Relaxed surfaces of NaNi2Al9 (P6/mmm)

Miller indices refer to the conventional cell with roughly a = 7.9 Å, c = 3.9 Å. A slab's termination, or an adsorbate's site, needn't be the most stable one. Unless it was free, the lattice is the bulk crystal's, which may come from another functional.

A (10-10) slab with Al8Na4Ni2 beyond the crystal's formula (Al17Na5Ni4), relaxed in r2SCAN:
26
Lattice="3.8563 0 0 0 7.8593 0 0 0 28.4326" pbc="T T F"
Na 0 3.93 6.729
Na 0 0 7.68
Al 1.928 2.524 8.843
Al 1.928 5.336 8.843
Ni 0 3.93 9.641
Al 1.928 0 10.309
Al 0 1.977 10.783
Al 0 5.882 10.783
Al 1.928 3.93 11.297
Ni 0 0 11.946
Al 1.928 1.436 12.756
Al 1.928 6.423 12.756
Al 0 0 14.216
Na 0 3.93 14.216
Al 1.928 1.436 15.676
Al 1.928 6.423 15.676
Ni 0 0 16.487
Al 1.928 3.93 17.136
Al 0 1.977 17.65
Al 0 5.882 17.65
Al 1.928 0 18.123
Ni 0 3.93 18.791
Al 1.928 2.524 19.589
Al 1.928 5.336 19.589
Na 0 0 20.752
Na 0 3.93 21.704

A (10-10) slab with Na4 beyond the crystal's formula (Al36Na8Ni8), relaxed in r2SCAN:
52
Lattice="7.7125 0 0 0 7.8593 0 0 0 28.4326" pbc="T T F"
Na 0 3.93 6.646
Al 3.856 3.93 7.218
Na 3.856 0 7.526
Na 0 0 7.818
Al 1.981 2.555 8.822
Al 5.731 2.555 8.822
Al 1.981 5.305 8.822
Al 5.731 5.305 8.822
Ni 0 3.93 9.567
Ni 3.856 3.93 9.735
Al 1.964 0 10.301
Al 5.748 0 10.301
Al 0 1.994 10.762
Al 3.856 1.967 10.812
Al 0 5.866 10.762
Al 3.856 5.892 10.812
Al 1.907 3.93 11.314
Al 5.806 3.93 11.314
Ni 0 0 11.9
Ni 3.856 0 11.965
Al 1.906 1.438 12.766
Al 5.807 1.438 12.766
Al 1.906 6.421 12.766
Al 5.807 6.421 12.766
Al 0 0 14.216
Al 3.856 0 14.216
Na 0 3.93 14.216
Na 3.856 3.93 14.216
Al 1.906 1.438 15.667
Al 5.807 1.438 15.667
Al 1.906 6.421 15.667
Al 5.807 6.421 15.667
Ni 0 0 16.533
Ni 3.856 0 16.467
Al 1.907 3.93 17.118
Al 5.806 3.93 17.118
Al 3.856 1.967 17.621
Al 3.856 5.892 17.621
Al 0 1.994 17.67
Al 0 5.866 17.67
Al 1.964 0 18.132
Al 5.748 0 18.132
Ni 3.856 3.93 18.698
Ni 0 3.93 18.866
Al 1.981 2.555 19.61
Al 5.731 2.555 19.61
Al 1.981 5.305 19.61
Al 5.731 5.305 19.61
Na 0 0 20.614
Na 3.856 0 20.907
Al 3.856 3.93 21.215
Na 0 3.93 21.787

A (10-10) slab with Al9Na3 beyond the crystal's formula (Al36Na6Ni6), relaxed in r2SCAN:
48
Lattice="7.7125 0 0 0 7.8593 0 0 0 28.4326" pbc="T T F"
Na 3.856 0 7.553
Na 0 0 7.83
Al 0 3.93 8.702
Al 2.199 2.461 8.826
Al 5.514 2.461 8.826
Al 2.199 5.399 8.826
Al 5.514 5.399 8.826
Ni 3.856 3.93 9.77
Al 1.975 0 10.331
Al 5.738 0 10.331
Al 0 2.042 10.683
Al 0 5.818 10.683
Al 3.856 2.043 11.009
Al 3.856 5.816 11.009
Al 1.902 3.93 11.33
Al 5.81 3.93 11.33
Ni 0 0 11.877
Ni 3.856 0 11.966
Al 1.863 1.439 12.79
Al 5.849 1.439 12.79
Al 1.863 6.421 12.79
Al 5.849 6.421 12.79
Al 0 0 14.216
Al 3.856 0 14.216
Na 0 3.93 14.216
Na 3.856 3.93 14.216
Al 1.863 1.439 15.643
Al 5.849 1.439 15.643
Al 1.863 6.421 15.643
Al 5.849 6.421 15.643
Ni 3.856 0 16.467
Ni 0 0 16.555
Al 1.902 3.93 17.103
Al 5.81 3.93 17.103
Al 3.856 2.043 17.424
Al 3.856 5.816 17.424
Al 0 2.042 17.749
Al 0 5.818 17.749
Al 1.975 0 18.101
Al 5.738 0 18.101
Ni 3.856 3.93 18.663
Al 2.199 2.461 19.606
Al 5.514 2.461 19.606
Al 2.199 5.399 19.606
Al 5.514 5.399 19.606
Al 0 3.93 19.73
Na 0 0 20.602
Na 3.856 0 20.88

A (10-10) slab with Al18Na4 beyond the crystal's formula (Al36Na6Ni4), relaxed in r2SCAN:
46
Lattice="7.7125 0 0 0 7.8593 0 0 0 28.4326" pbc="T T F"
Na 0 0 7.62
Na 3.856 0 7.952
Al 3.856 3.93 8.847
Al 1.529 2.517 8.926
Al 6.184 2.517 8.926
Al 1.529 5.342 8.926
Al 6.184 5.342 8.926
Al 1.821 0 10.344
Al 5.892 0 10.344
Al 3.856 1.986 10.653
Al 3.856 5.873 10.653
Al 0 2.237 11.108
Al 0 5.622 11.108
Al 2.073 3.93 11.431
Al 5.639 3.93 11.431
Ni 0 0 11.945
Ni 3.856 0 11.87
Al 1.99 1.434 12.797
Al 5.722 1.434 12.797
Al 1.99 6.425 12.797
Al 5.722 6.425 12.797
Al 0 0 14.216
Al 3.856 0 14.216
Na 0 3.93 14.216
Na 3.856 3.93 14.216
Al 1.99 1.434 15.636
Al 5.722 1.434 15.636
Al 1.99 6.425 15.636
Al 5.722 6.425 15.636
Ni 0 0 16.488
Ni 3.856 0 16.562
Al 2.073 3.93 17.001
Al 5.639 3.93 17.001
Al 0 2.237 17.324
Al 0 5.622 17.324
Al 3.856 1.986 17.78
Al 3.856 5.873 17.78
Al 1.821 0 18.089
Al 5.892 0 18.089
Al 1.529 2.517 19.507
Al 6.184 2.517 19.507
Al 1.529 5.342 19.507
Al 6.184 5.342 19.507
Al 3.856 3.93 19.586
Na 3.856 0 20.481
Na 0 0 20.813

A (10-10) slab with Al20Na4 beyond the crystal's formula (Al38Na6Ni4), relaxed in r2SCAN:
48
Lattice="7.7125 0 0 0 7.8593 0 0 0 28.4326" pbc="T T F"
Al 3.856 3.927 7.111
Na 3.856 0.012 7.438
Na 0 7.838 7.932
Al 2.296 2.519 8.906
Al 5.416 2.519 8.906
Al 0 3.934 8.865
Al 2.299 5.345 8.905
Al 5.414 5.345 8.905
Al 2.061 0 10.322
Al 5.651 0 10.322
Al 0 1.996 10.673
Al 0 5.858 10.688
Al 3.856 2.205 11.044
Al 3.856 5.654 11.046
Al 1.806 3.927 11.434
Al 5.907 3.927 11.434
Ni 0 0.001 11.849
Ni 3.856 0.001 11.961
Al 1.873 1.431 12.794
Al 5.84 1.431 12.794
Al 1.875 6.432 12.797
Al 5.838 6.432 12.797
Al 0 0.003 14.216
Al 3.856 0.007 14.216
Na 0 3.927 14.216
Na 3.856 3.926 14.216
Al 1.873 1.431 15.639
Al 5.84 1.431 15.639
Al 1.875 6.432 15.636
Al 5.838 6.432 15.636
Ni 3.856 0.001 16.471
Ni 0 0.001 16.584
Al 1.806 3.927 16.999
Al 5.907 3.927 16.999
Al 3.856 2.205 17.389
Al 3.856 5.654 17.387
Al 0 5.858 17.745
Al 0 1.996 17.76
Al 2.061 0 18.111
Al 5.651 0 18.111
Al 2.296 2.519 19.527
Al 5.416 2.519 19.527
Al 2.299 5.345 19.528
Al 5.414 5.345 19.528
Al 0 3.934 19.567
Na 0 7.838 20.501
Na 3.856 0.012 20.994
Al 3.856 3.927 21.321
